Relaxed structures from a DFT study of interstitial H in amorphous Ga-Zn oxide (Ga:Zn = 5:1)

They can include metastable forms and reference structures, such as a clean host or a free molecule. Learned potentials proposed many of the starting structures, and made any amorphous part.

A periodic cell (Ga60HO102Zn12, charge +1), relaxed in r2SCAN:
175
Lattice="12.8622 0 0 0 12.8622 0 0 0 12.8622" pbc="T T T"
Ga 4.413 1.62 0.044
Zn 6.262 4.744 0.006
Ga 4.996 7.687 0.043
O 9.619 8.359 0
O 12.258 6.558 0.095
O 2.662 2.167 0.159
O 10.575 1.147 0.266
O 2.137 5.707 0.359
O 6.704 8.347 0.388
O 7.799 1.159 0.523
Ga 2.522 9.899 0.522
O 8.039 5.605 0.576
O 4.986 5.988 0.778
Ga 8.234 7.378 0.781
O 1.079 8.73 0.79
Ga 9.873 9.988 0.944
O 3.847 8.713 1.049
O 5.705 11.073 0.968
O 0.469 0.325 1.12
O 2.809 11.554 1.277
O 10.518 4.67 1.387
O 0.393 3.896 1.479
Ga 12.209 5.436 1.629
Ga 3.461 5.527 1.634
Ga 11.605 0.69 1.708
Ga 6.661 9.716 1.717
O 4.636 1.066 1.84
O 8.339 10.509 1.817
Ga 7.456 1.799 2.194
Zn 12.716 8.443 2.244
Zn 4.561 12.02 2.198
O 10.99 9.356 2.271
O 3.269 3.826 2.447
O 10.788 12.106 2.403
Ga 1.659 12.469 2.447
O 6.174 3.152 2.537
O 8.555 7.799 2.539
Ga 1.491 3.2 2.739
Ga 10.313 3.458 2.771
Ga 4.502 2.525 2.93
O 11.416 1.996 3.03
O 8.552 3.124 2.962
O 12.693 6.597 2.962
Zn 4.072 8.274 2.986
O 0.612 11.045 2.981
O 3.138 6.543 3.118
O 5.956 8.754 3.117
Zn 8.987 11.848 3.12
O 1.768 1.461 3.244
O 7.659 0.359 3.317
O 5.907 5.986 3.536
Ga 7.185 4.361 3.623
Ga 11.692 10.897 3.563
Ga 7.161 7.383 3.757
Ga 9.65 8.748 3.798
O 5.374 11.708 3.985
O 2.731 12.095 4.097
O 12.755 9.104 4.221
O 3.184 9.505 4.191
O 1.17 4.235 4.293
O 10.844 4.4 4.271
O 8.242 5.711 4.292
O 9.996 10.519 4.324
Ga 1.472 10.091 4.391
Ga 2.233 5.77 4.502
O 4.234 1.971 4.713
O 10.617 7.443 4.72
Ga 2.731 0.912 4.779
Ga 12.492 7.333 4.849
Ga 6.758 12.566 4.78
Zn 11.27 1.276 4.885
O 8.1 8.484 4.948
O 12.055 12.313 5.006
Ga 9.856 5.802 5.051
Ga 4.245 10.754 5.056
O 6.121 3.974 5.15
Ga 12.412 4.191 5.234
Ga 5.248 5.601 5.216
O 1.487 7.218 5.28
O 9.621 0.671 5.638
O 7.824 11.403 5.712
O 3.51 5.202 5.757
O 5.494 9.634 6.032
Zn 9.892 11.643 6.006
O 6.542 0.978 6.129
Ga 5.523 2.528 6.058
O 12.322 2.585 6.089
O 12.326 5.785 6.06
Ga 7.334 9.682 6.076
O 1.228 10.623 6.204
O 1.682 0.899 6.277
Ga 0.464 12.327 6.302
O 5.715 6.826 6.455
O 3.772 11.522 6.703
Ga 8.34 1.292 6.767
O 8.019 3.06 6.89
O 9.903 5.58 6.898
Ga 4.777 8.262 7.021
O 3.003 8.68 7.019
Ga 1.488 7.605 7.11
O 12.519 8.041 7.097
O 10.621 10.294 7.142
Ga 0.871 2.276 7.232
O 4.648 3.199 7.519
Ga 3.339 4.798 7.593
Ga 11.388 6.612 7.609
Zn 12.432 10.03 7.662
Ga 2.485 10.357 7.688
Ga 9.053 4.204 7.753
H 5.348 5.977 7.774
O 7.81 9.121 7.785
O 1.95 3.617 7.911
O 12.814 12.109 8.017
O 2.097 6.257 8.209
Ga 4.915 11.765 8.16
Ga 9.558 9.405 8.274
O 8.832 0.468 8.36
O 4.792 5.683 8.558
O 10.084 7.667 8.706
O 6.56 11.212 8.665
O 4.573 0.53 8.815
O 1.141 9.489 8.752
O 10.198 3.25 8.87
O 5.082 8.501 8.856
O 0.624 1.736 8.968
O 8.12 5.262 9.001
Ga 4.857 2.301 9.131
O 12.168 5.774 9.077
O 3.554 10.844 9.183
Ga 6.672 9.458 9.36
Ga 9.822 1.545 9.454
Zn 8.046 12.054 9.64
Ga 1.042 6.052 9.711
Ga 8.768 6.858 9.728
Ga 0.095 12.858 9.714
Ga 1.761 2.966 9.77
O 9.405 10.472 9.794
O 6.523 2.589 9.872
Zn 11.139 4.549 10.036
Ga 5.428 6.889 9.975
O 7.244 7.795 10.123
Ga 7.056 4.321 10.157
O 11.318 0.838 10.315
O 3.419 2.411 10.266
Zn 3.413 0.176 10.351
Ga 3.932 9.502 10.482
O 12.527 11.151 10.511
Ga 0.717 9.491 10.569
O 1.372 4.526 10.654
O 1.61 0.02 10.926
O 1.149 7.511 10.851
Ga 10.845 10.572 10.929
O 8.826 1.275 11.002
O 5.953 5.463 11
O 5.607 10.131 10.966
O 11.742 8.914 11.145
O 9.867 6.186 11.168
O 4.284 7.737 11.195
O 2.376 9.889 11.503
O 7.643 11.966 11.565
Ga 7.284 2.105 11.748
O 8.079 3.802 11.653
O 10.842 3.758 11.7
O 4.737 0.127 11.835
Ga 11.432 2.042 11.774
O 0.357 2.341 11.814
Ga 10.984 7.476 11.95
Ga 5.942 11.578 12.082
Ga 9.067 0.032 12.451
Ga 1.375 0.961 12.482
O 10.182 11.29 12.517
O 5.744 2.83 12.566
Zn 1.449 3.896 12.575
Ga 9.458 4.713 12.554
Ga 1.195 7.162 12.659

A periodic cell (Ga60HO102Zn12, charge +1), relaxed in HSE06:
175
Lattice="12.8622 0 0 0 12.8622 0 0 0 12.8622" pbc="T T T"
Ga 4.411 1.621 0.047
Ga 5.001 7.685 0.046
O 9.629 8.364 0.01
O 2.661 2.166 0.131
O 12.256 6.564 0.092
O 10.581 1.127 0.268
O 2.14 5.71 0.346
O 6.708 8.343 0.39
O 7.813 1.172 0.536
Ga 2.524 9.89 0.527
O 8.051 5.62 0.566
O 4.983 5.986 0.769
Ga 8.243 7.386 0.783
O 1.089 8.718 0.791
O 3.855 8.713 1.047
Ga 9.872 9.991 0.95
O 5.722 11.076 0.963
O 0.474 0.319 1.133
O 2.808 11.531 1.301
O 10.526 4.657 1.376
O 0.406 3.915 1.488
Ga 12.206 5.436 1.619
Ga 3.458 5.525 1.621
Ga 11.608 0.685 1.711
Ga 6.662 9.71 1.711
O 4.61 1.069 1.839
O 8.339 10.494 1.826
Ga 7.474 1.797 2.209
Zn 12.713 8.451 2.237
Zn 4.572 12.021 2.191
O 10.99 9.367 2.273
O 3.274 3.824 2.437
O 10.791 12.105 2.41
O 8.562 7.797 2.541
Ga 1.662 12.46 2.455
O 6.183 3.127 2.572
Ga 1.499 3.207 2.739
Ga 10.317 3.462 2.77
Ga 4.502 2.523 2.93
O 12.677 6.602 2.947
O 11.4 1.99 3.027
O 8.558 3.13 2.963
Zn 4.067 8.281 2.987
O 0.61 11.047 3.001
O 3.15 6.532 3.111
O 5.961 8.744 3.105
Zn 8.989 11.836 3.119
O 1.768 1.469 3.24
O 7.665 0.352 3.321
Ga 7.193 4.354 3.64
O 5.924 5.979 3.553
Ga 11.692 10.902 3.567
Ga 7.168 7.381 3.751
Ga 9.652 8.746 3.801
O 5.361 11.724 4
O 2.72 12.105 4.108
O 12.767 9.092 4.218
O 3.18 9.514 4.199
O 1.177 4.24 4.288
O 10.854 4.406 4.263
O 8.254 5.706 4.292
O 10.004 10.512 4.327
Ga 1.468 10.091 4.402
Ga 2.254 5.759 4.495
O 4.225 1.979 4.712
O 10.619 7.443 4.716
Ga 2.72 0.924 4.774
Ga 12.495 7.317 4.816
Ga 6.76 12.564 4.782
Zn 11.27 1.273 4.891
O 8.096 8.484 4.942
O 12.059 12.312 5.015
Ga 9.864 5.803 5.05
Ga 4.239 10.759 5.065
O 6.133 3.973 5.166
Ga 12.418 4.198 5.226
Ga 5.266 5.597 5.228
O 1.485 7.192 5.268
O 9.626 0.665 5.658
O 7.819 11.392 5.7
O 3.525 5.197 5.752
Ga 5.518 2.524 6.049
O 12.317 5.792 6.044
O 5.489 9.626 6.026
Zn 9.89 11.633 6.009
O 6.551 0.987 6.115
O 12.331 2.598 6.083
Ga 7.328 9.675 6.073
O 1.226 10.623 6.211
O 1.672 0.904 6.269
Ga 0.469 12.326 6.308
O 5.7 6.827 6.465
O 3.767 11.496 6.721
Ga 8.342 1.296 6.768
O 8.039 3.061 6.884
O 9.912 5.58 6.895
Ga 4.768 8.266 7.021
O 2.989 8.66 7.03
Ga 1.486 7.571 7.088
O 12.535 8.031 7.116
Ga 0.866 2.273 7.23
O 10.619 10.299 7.165
O 4.661 3.189 7.519
Ga 3.348 4.793 7.584
Ga 11.392 6.615 7.606
Ga 9.06 4.207 7.747
Zn 12.435 10.027 7.657
Ga 2.478 10.335 7.699
H 5.33 5.995 7.767
O 7.812 9.129 7.782
O 1.967 3.605 7.888
O 12.818 12.127 8.02
O 2.088 6.237 8.201
Ga 4.896 11.749 8.182
Ga 9.554 9.402 8.282
O 8.812 0.486 8.373
O 4.784 5.687 8.547
O 10.076 7.665 8.7
O 6.545 11.195 8.663
O 4.573 0.519 8.826
O 1.13 9.516 8.769
O 10.201 3.244 8.854
O 5.08 8.492 8.852
O 0.628 1.754 8.969
O 8.135 5.25 9.008
Ga 4.874 2.288 9.123
O 12.167 5.775 9.074
O 3.55 10.818 9.187
Ga 6.663 9.445 9.35
Ga 9.816 1.551 9.456
Zn 8.035 12.041 9.623
Ga 0.087 0.007 9.715
Ga 1.784 2.979 9.737
Ga 1.038 6.052 9.707
Ga 8.77 6.853 9.725
O 9.405 10.469 9.8
O 6.524 2.587 9.881
Zn 11.149 4.528 10.016
Ga 5.423 6.887 9.969
O 7.241 7.785 10.104
O 3.429 2.415 10.243
Ga 7.058 4.316 10.152
O 11.318 0.859 10.307
Zn 3.404 0.211 10.369
Ga 3.934 9.504 10.497
O 12.516 11.165 10.523
O 1.365 4.516 10.635
Ga 0.712 9.509 10.576
O 1.141 7.507 10.847
O 1.595 0.044 10.927
Ga 10.841 10.578 10.937
O 8.851 1.313 11.023
O 5.945 5.456 10.978
O 5.61 10.134 10.965
O 9.865 6.204 11.172
O 4.3 7.744 11.196
O 11.744 8.925 11.155
O 2.373 9.882 11.512
O 7.622 12.024 11.547
O 8.06 3.819 11.664
O 10.817 3.758 11.683
O 4.72 0.121 11.85
Ga 11.407 2.045 11.779
Ga 7.293 2.113 11.763
O 0.321 2.345 11.86
Ga 10.986 7.485 11.95
Ga 5.94 11.584 12.076
Ga 9.063 0.045 12.448
Ga 1.354 0.972 12.488
Ga 9.457 4.726 12.543
O 10.152 11.288 12.515
O 5.747 2.822 12.575
Zn 1.448 3.892 12.566
Ga 1.19 7.16 12.651
Zn 6.267 4.752 12.848

A periodic cell (Ga60O102Zn12), relaxed in r2SCAN:
174
Lattice="12.8622 0 0 0 12.8622 0 0 0 12.8622" pbc="T T T"
Ga 4.422 1.609 0.041
O 2.664 2.163 0.12
O 12.274 6.558 0.122
O 9.635 8.306 0.096
O 10.543 1.123 0.262
O 2.129 5.691 0.372
O 6.683 8.308 0.446
O 7.767 1.195 0.492
O 8.051 5.575 0.629
Ga 2.509 9.883 0.586
O 4.95 5.968 0.679
O 1.094 8.696 0.844
Ga 8.218 7.351 0.851
O 3.866 8.696 1.036
Ga 9.866 9.967 0.964
O 5.742 11.062 1.022
O 0.461 0.316 1.095
O 2.825 11.538 1.32
O 10.534 4.675 1.385
O 0.392 3.889 1.48
Ga 3.481 5.516 1.622
Ga 11.593 0.672 1.692
Ga 12.222 5.44 1.653
O 4.607 1.04 1.824
Ga 6.655 9.667 1.772
O 8.338 10.462 1.86
Ga 7.474 1.785 2.186
Zn 4.574 12 2.222
Zn 12.717 8.428 2.285
O 10.99 9.342 2.293
O 3.277 3.81 2.429
O 10.797 12.096 2.417
Ga 1.634 12.464 2.436
O 6.182 3.105 2.517
O 8.486 7.766 2.615
Ga 1.497 3.192 2.73
Ga 10.323 3.462 2.762
Ga 4.507 2.503 2.906
O 8.56 3.125 2.95
O 0.602 11.009 2.914
O 11.411 1.987 3.011
O 12.725 6.585 2.995
Zn 4.064 8.27 2.998
O 3.181 6.511 3.127
Zn 9 11.823 3.132
O 1.753 1.449 3.23
O 5.929 8.765 3.204
O 7.661 0.329 3.294
O 5.939 5.889 3.408
Ga 7.189 4.366 3.585
Ga 11.7 10.865 3.567
Ga 9.619 8.738 3.813
Ga 7.081 7.363 3.91
O 5.322 11.741 4.045
O 2.618 12.062 4.135
O 12.782 9.132 4.246
O 3.21 9.511 4.234
O 1.172 4.218 4.283
O 10.846 4.415 4.258
O 10.002 10.514 4.332
O 8.202 5.694 4.396
Ga 1.504 10.162 4.383
Ga 2.216 5.762 4.492
O 4.22 1.91 4.661
O 10.63 7.441 4.717
Ga 2.696 0.894 4.777
Ga 6.773 12.549 4.776
Zn 11.292 1.248 4.862
Ga 12.507 7.372 4.905
O 8.112 8.512 4.983
O 12.102 12.296 4.992
O 6.089 3.933 5.1
Ga 5.189 5.542 5.101
Ga 9.851 5.81 5.059
Ga 4.282 10.716 5.145
Ga 12.407 4.195 5.224
O 1.525 7.236 5.259
O 9.652 0.662 5.645
O 7.842 11.414 5.731
O 3.492 5.179 5.751
O 5.736 7.046 5.9
Ga 5.502 2.478 5.988
Zn 9.91 11.633 6.021
O 6.583 0.986 6.09
O 12.302 2.579 6.06
O 12.379 5.778 6.064
Ga 7.38 9.694 6.14
O 5.534 9.741 6.221
O 1.242 10.594 6.236
O 1.669 0.899 6.29
Ga 0.48 12.304 6.322
Ga 8.363 1.325 6.747
O 3.749 11.538 6.76
O 8.055 3.096 6.861
O 9.957 5.573 6.898
Ga 4.882 8.182 6.999
Ga 1.546 7.579 7.088
O 12.573 8.029 7.052
O 3.089 8.63 7.078
O 10.642 10.249 7.103
Ga 0.827 2.27 7.225
O 4.532 3.014 7.409
Ga 3.349 4.726 7.585
Ga 11.431 6.606 7.614
Zn 12.444 10.005 7.64
Ga 2.509 10.3 7.707
Ga 9.048 4.245 7.768
O 7.879 9.075 7.8
O 1.879 3.632 7.877
O 12.783 12.111 8.023
O 2.103 6.269 8.226
Ga 4.952 11.675 8.205
Ga 9.605 9.404 8.313
O 8.781 0.493 8.356
O 10.206 7.677 8.706
O 4.61 5.266 8.771
O 5.315 8.176 8.818
O 1.13 9.503 8.779
O 6.557 11.067 8.78
O 4.728 0.455 8.907
O 10.175 3.261 8.883
O 0.59 1.746 8.97
O 8.155 5.359 8.998
Ga 4.869 2.291 9.063
O 12.191 5.731 9.073
O 3.612 10.7 9.188
Ga 9.787 1.554 9.449
Ga 6.739 9.305 9.442
Zn 8.048 12.009 9.623
Ga 0.084 0.001 9.712
Ga 1.764 2.982 9.723
Ga 1.046 6.048 9.714
O 9.538 10.624 9.717
O 6.492 2.717 9.829
Ga 8.853 6.928 9.766
Ga 4.932 6.641 9.879
Ga 6.98 4.468 10.096
Zn 11.114 4.562 10.057
O 3.406 2.356 10.185
O 11.283 0.828 10.309
Zn 3.446 0.239 10.367
O 7.79 8.196 10.415
Ga 0.686 9.502 10.595
Ga 3.86 9.531 10.616
O 12.549 11.18 10.566
O 1.399 4.518 10.658
O 1.63 0.036 10.897
O 1.117 7.511 10.866
O 8.781 1.297 10.994
O 6.1 5.767 10.999
Ga 10.857 10.618 10.962
O 5.548 10.029 11.095
O 9.94 6.162 11.189
O 4.099 7.714 11.172
O 11.729 8.944 11.205
O 8.017 3.89 11.609
O 2.306 9.933 11.573
O 7.626 11.937 11.562
Ga 7.262 2.18 11.694
O 10.79 3.72 11.699
Ga 11.403 2.02 11.772
O 0.322 2.333 11.832
O 4.731 0.091 11.873
Ga 10.99 7.484 11.998
Ga 5.938 11.534 12.114
Ga 9.012 0.038 12.442
Ga 1.369 0.961 12.458
O 5.705 2.861 12.515
Ga 9.447 4.725 12.544
O 10.145 11.286 12.546
Zn 1.437 3.886 12.57
Ga 1.201 7.155 12.674
Zn 6.295 4.777 12.825
Ga 5.001 7.68 12.832

A periodic cell (Ga60HO102Zn12, charge -1), relaxed in r2SCAN:
175
Lattice="12.8622 0 0 0 12.8622 0 0 0 12.8622" pbc="T T T"
Ga 4.373 1.609 0.008
O 2.613 2.168 0.126
O 12.251 6.555 0.147
O 9.593 8.282 0.147
O 10.476 1.087 0.268
O 2.091 5.707 0.432
O 7.748 1.24 0.473
O 7.972 5.588 0.499
O 4.921 6.146 0.48
O 6.702 8.373 0.548
Ga 2.456 9.889 0.606
Ga 8.167 7.326 0.936
O 1.034 8.698 0.854
Ga 9.846 9.941 1.023
O 0.379 0.3 1.075
O 3.755 8.654 1.101
O 5.801 11.172 1.27
O 2.775 11.56 1.314
O 0.348 3.863 1.424
O 10.502 4.712 1.398
Ga 3.566 5.604 1.546
Ga 11.511 0.625 1.712
Ga 12.229 5.43 1.663
O 4.538 1.056 1.812
Ga 6.678 9.705 1.89
O 8.39 10.389 2.038
Ga 7.438 1.788 2.177
Zn 12.737 8.398 2.343
O 10.994 9.293 2.317
Zn 4.468 12.029 2.319
O 6.162 3.108 2.447
O 3.299 3.862 2.353
Ga 1.543 12.464 2.414
O 10.704 12.097 2.525
Ga 1.524 3.207 2.634
O 8.494 7.659 2.697
Ga 10.303 3.46 2.751
O 0.547 10.959 2.841
Ga 4.498 2.531 2.888
O 8.538 3.139 2.922
O 11.377 1.978 3.002
O 12.855 6.528 3.012
Zn 4.091 8.316 3.023
O 6.035 5.881 3.141
O 1.752 1.477 3.164
O 3.375 6.424 3.223
O 7.56 0.335 3.254
O 5.946 8.806 3.304
Zn 8.908 11.758 3.379
Ga 7.171 4.382 3.532
Ga 11.689 10.818 3.553
Ga 9.617 8.692 3.836
Ga 7.031 7.327 4.02
O 2.391 12.085 4.138
O 1.103 4.192 4.188
O 3.198 9.534 4.231
O 5.109 11.824 4.177
O 10.82 4.402 4.258
O 12.803 9.13 4.261
Ga 2.051 5.784 4.388
Ga 1.504 10.218 4.384
O 10.107 10.406 4.447
O 8.142 5.644 4.505
Ga 2.671 0.916 4.725
O 4.183 1.943 4.657
Ga 4.908 5.583 4.655
O 10.662 7.386 4.699
Ga 6.62 12.639 4.75
Zn 11.322 1.245 4.857
O 5.908 4.018 4.929
Ga 12.512 7.422 5.008
O 12.124 12.292 5.034
Ga 9.821 5.792 5.051
O 8.157 8.445 5.063
Ga 12.392 4.185 5.2
O 1.541 7.271 5.259
Ga 4.338 10.561 5.271
O 7.859 11.389 5.284
O 5.606 7.022 5.514
O 3.353 5.097 5.584
O 9.674 0.657 5.655
O 6.614 1.176 5.947
Ga 5.474 2.622 5.967
Ga 7.367 9.772 6.006
Zn 10.09 11.672 6.016
O 12.307 2.583 6.069
O 12.433 5.751 6.075
O 5.562 9.542 6.237
O 1.7 0.93 6.277
O 1.242 10.544 6.266
Ga 0.574 12.293 6.316
Ga 8.35 1.34 6.715
O 8.086 3.129 6.805
O 3.713 11.418 6.806
O 10 5.557 6.892
Ga 4.891 7.856 6.991
O 12.574 8.017 7.044
H 6.308 11.943 7.01
Ga 1.573 7.577 7.108
O 3.141 8.559 7.145
Ga 0.843 2.276 7.226
O 10.761 10.348 7.183
Ga 3.349 4.789 7.428
O 4.67 3.2 7.498
Ga 11.447 6.586 7.611
Zn 12.554 10.028 7.639
Ga 9.106 4.216 7.743
O 7.971 9.458 7.734
Ga 2.601 10.256 7.775
O 1.99 3.583 7.852
O 4.575 6.028 8.041
O 0.024 12.144 8.03
Ga 5.194 11.738 8.075
O 1.952 6.182 8.205
O 8.708 0.441 8.316
Ga 9.698 9.499 8.336
O 10.181 7.716 8.646
O 5.479 8.257 8.739
O 4.613 0.434 8.848
O 1.175 9.451 8.804
O 10.138 3.182 8.904
O 0.58 1.796 8.983
O 8.225 5.332 8.987
Ga 4.855 2.221 9.077
O 12.114 5.708 9.105
Ga 6.903 9.289 9.278
O 3.632 10.778 9.291
Ga 9.73 1.459 9.437
O 6.361 11.021 9.448
Ga 0.095 0.019 9.713
Ga 1.831 2.979 9.701
Ga 0.98 6.024 9.736
Ga 4.976 6.724 9.709
O 6.534 2.603 9.781
Ga 8.921 6.905 9.76
O 9.518 10.638 9.8
Zn 7.99 12.011 9.822
Ga 7.071 4.347 10.015
Zn 11.095 4.479 10.067
O 3.462 2.438 10.236
O 11.251 0.8 10.306
Zn 3.468 12.791 10.321
O 7.757 8.111 10.355
O 12.529 11.173 10.543
Ga 0.638 9.475 10.604
Ga 3.773 9.542 10.629
O 1.373 4.491 10.655
O 5.855 5.483 10.701
O 1.637 0.048 10.886
O 8.651 1.077 10.937
O 1.05 7.478 10.882
O 4.068 7.696 11.015
Ga 10.856 10.637 11.027
O 9.954 6.154 11.196
O 11.686 8.937 11.223
O 8.028 3.825 11.555
O 2.198 9.897 11.601
Ga 7.218 2.136 11.686
O 10.741 3.673 11.719
Ga 11.367 1.972 11.786
O 0.27 2.301 11.839
O 5.121 9.869 11.797
O 7.6 11.745 11.825
O 4.722 0.063 11.879
Ga 10.96 7.486 12.055
Ga 5.86 11.484 12.307
Ga 1.339 0.95 12.453
O 5.66 2.866 12.466
Ga 9.413 4.72 12.536
Ga 8.946 12.837 12.533
Zn 1.412 3.881 12.551
O 10.174 11.268 12.631
Zn 6.167 4.832 12.687
Ga 1.178 7.163 12.694
Ga 4.997 7.996 12.723

A periodic cell (Ga60HO102Zn12, charge -1), relaxed in HSE06:
175
Lattice="12.8622 0 0 0 12.8622 0 0 0 12.8622" pbc="T T T"
Ga 4.364 1.613 0.006
O 2.609 2.168 0.11
O 12.247 6.563 0.135
O 9.606 8.3 0.144
O 10.481 1.078 0.274
O 2.11 5.701 0.36
O 7.752 1.252 0.491
O 7.987 5.613 0.494
O 4.937 6.16 0.498
O 6.71 8.386 0.536
Ga 2.459 9.891 0.595
O 1.051 8.687 0.835
Ga 8.179 7.348 0.918
Ga 9.837 9.957 1.025
O 0.381 0.301 1.089
O 3.774 8.689 1.088
O 5.811 11.175 1.269
O 2.765 11.55 1.327
O 0.359 3.902 1.437
O 10.499 4.69 1.377
Ga 3.549 5.616 1.521
Ga 12.2 5.44 1.648
Ga 11.51 0.62 1.717
O 4.524 1.064 1.808
Ga 6.673 9.7 1.888
O 8.381 10.39 2.037
Ga 7.439 1.78 2.195
O 3.3 3.875 2.346
Zn 12.732 8.416 2.31
O 10.989 9.313 2.31
Zn 4.471 12.032 2.311
Ga 1.544 12.463 2.42
O 6.163 3.086 2.516
O 10.701 12.097 2.528
Ga 1.529 3.233 2.635
Ga 10.305 3.457 2.744
O 8.49 7.676 2.682
Ga 4.479 2.533 2.879
O 8.544 3.135 2.915
O 0.543 10.967 2.861
O 11.366 1.971 3
O 12.755 6.556 2.995
Zn 4.067 8.313 3.018
O 3.263 6.496 3.113
O 1.76 1.502 3.159
O 5.992 5.843 3.246
O 7.561 0.334 3.271
O 5.937 8.775 3.282
Zn 8.904 11.746 3.387
Ga 11.682 10.815 3.542
Ga 7.191 4.356 3.559
Ga 9.617 8.689 3.84
Ga 7.04 7.328 3.997
O 2.384 12.108 4.136
O 1.136 4.224 4.191
O 10.836 4.403 4.24
O 12.822 9.103 4.241
O 3.193 9.552 4.235
O 5.099 11.836 4.183
Ga 2.159 5.768 4.382
Ga 1.495 10.211 4.385
O 10.117 10.399 4.449
O 8.175 5.653 4.456
Ga 2.661 0.937 4.717
O 4.177 1.966 4.66
O 10.653 7.395 4.714
Ga 6.622 12.622 4.756
Zn 11.316 1.248 4.866
Ga 5.076 5.521 4.86
Ga 12.523 7.371 4.922
O 6.046 3.971 5.048
Ga 9.839 5.789 5.048
O 8.146 8.453 5.042
O 12.12 12.294 5.047
Ga 12.413 4.196 5.177
O 1.543 7.212 5.247
Ga 4.318 10.584 5.277
O 7.849 11.369 5.276
O 3.434 5.088 5.588
O 5.688 7.028 5.612
O 9.68 0.642 5.68
O 6.618 1.135 5.974
Ga 5.471 2.564 5.989
O 12.324 2.6 6.048
O 12.4 5.758 6.048
Ga 7.352 9.761 6.001
Zn 10.135 11.663 6.015
O 5.544 9.551 6.223
O 1.692 0.936 6.267
O 1.235 10.546 6.256
Ga 0.58 12.293 6.317
Ga 8.355 1.31 6.737
O 8.112 3.09 6.842
O 3.689 11.409 6.82
O 9.992 5.551 6.885
Ga 4.882 7.89 7.01
O 12.591 8.005 7.043
H 6.274 11.921 7.005
Ga 1.564 7.544 7.075
O 3.119 8.545 7.145
Ga 0.835 2.272 7.221
O 10.761 10.351 7.213
Ga 3.35 4.778 7.447
O 4.668 3.174 7.506
Ga 11.443 6.595 7.588
Zn 12.56 10.002 7.61
Ga 9.123 4.204 7.744
O 7.966 9.438 7.721
O 1.993 3.573 7.831
Ga 2.588 10.241 7.783
O 0.034 12.158 8.028
O 4.56 6.013 8.066
Ga 5.172 11.726 8.091
O 1.943 6.163 8.186
Ga 9.687 9.488 8.335
O 8.706 0.437 8.35
O 10.174 7.709 8.63
O 5.463 8.255 8.751
O 1.166 9.481 8.813
O 4.609 0.426 8.867
O 10.162 3.172 8.891
O 0.576 1.807 8.976
O 8.238 5.309 8.992
Ga 4.856 2.21 9.091
O 12.105 5.719 9.085
Ga 6.902 9.272 9.265
O 3.634 10.762 9.289
Ga 9.73 1.468 9.45
O 6.364 10.998 9.428
Ga 0.085 0.023 9.71
Ga 1.831 2.985 9.68
Ga 0.968 6.029 9.716
Ga 4.969 6.722 9.719
Ga 8.928 6.89 9.747
O 6.522 2.606 9.803
O 9.509 10.612 9.806
Zn 7.986 11.992 9.806
Ga 7.068 4.343 10.013
Zn 11.121 4.461 10.048
O 3.455 2.455 10.224
O 11.255 0.814 10.307
O 7.756 8.09 10.327
Zn 3.453 12.788 10.335
O 1.335 4.482 10.624
Ga 0.633 9.495 10.601
Ga 3.779 9.545 10.638
O 12.515 11.185 10.552
O 5.857 5.483 10.693
O 1.618 0.068 10.889
O 1.045 7.479 10.862
O 8.677 1.137 10.968
O 4.082 7.705 11.024
Ga 10.848 10.638 11.026
O 9.957 6.169 11.195
O 11.69 8.947 11.222
O 8.003 3.852 11.572
O 2.197 9.902 11.594
Ga 7.223 2.155 11.709
O 10.716 3.672 11.696
Ga 11.347 1.977 11.792
O 5.127 9.883 11.792
O 7.577 11.808 11.798
O 4.699 0.06 11.894
O 0.243 2.308 11.877
Ga 10.961 7.499 12.045
Ga 5.856 11.494 12.308
Ga 1.322 0.961 12.459
O 5.66 2.864 12.489
Zn 1.406 3.884 12.537
Ga 9.412 4.735 12.522
Ga 8.942 12.859 12.526
O 10.144 11.271 12.62
Zn 6.174 4.854 12.672
Ga 1.175 7.156 12.668
Ga 5.002 8.004 12.728
